Relaxed crystal structures

LiAg6Cd (C2/m), relaxed in r2SCAN:
{"group": "C2/m", "cell": {"a": 9.183, "b": 4.141, "c": 8.087, "beta": 115.98}, "sites": [["Li", "2a", 0, 0, 0], ["Ag", "4i", 0.2477, 0, 0.3699], ["Ag", "4i", 0.25, 0, 0.8783], ["Ag", "4i", 0.5, 0, 0.243], ["Cd", "2c", 0, 0, 0.5]]}

LiAg6Cd (P4/mmm), relaxed in r2SCAN:
{"group": "P4/mmm", "cell": {"a": 4.092, "c": 8.244}, "sites": [["Li", "1a", 0, 0, 0], ["Cd", "1b", 0, 0, 0.5], ["Ag", "1c", 0.5, 0.5, 0], ["Ag", "1d", 0.5, 0.5, 0.5], ["Ag", "4i", 0, 0.5, 0.242]]}

Ag6CdGa (P4/mmm), relaxed in r2SCAN:
{"group": "P4/mmm", "cell": {"a": 4.123, "c": 8.202}, "sites": [["Ga", "1a", 0, 0, 0], ["Cd", "1b", 0, 0, 0.5], ["Ag", "1c", 0.5, 0.5, 0], ["Ag", "1d", 0.5, 0.5, 0.5], ["Ag", "4i", 0, 0.5, 0.2433]]}
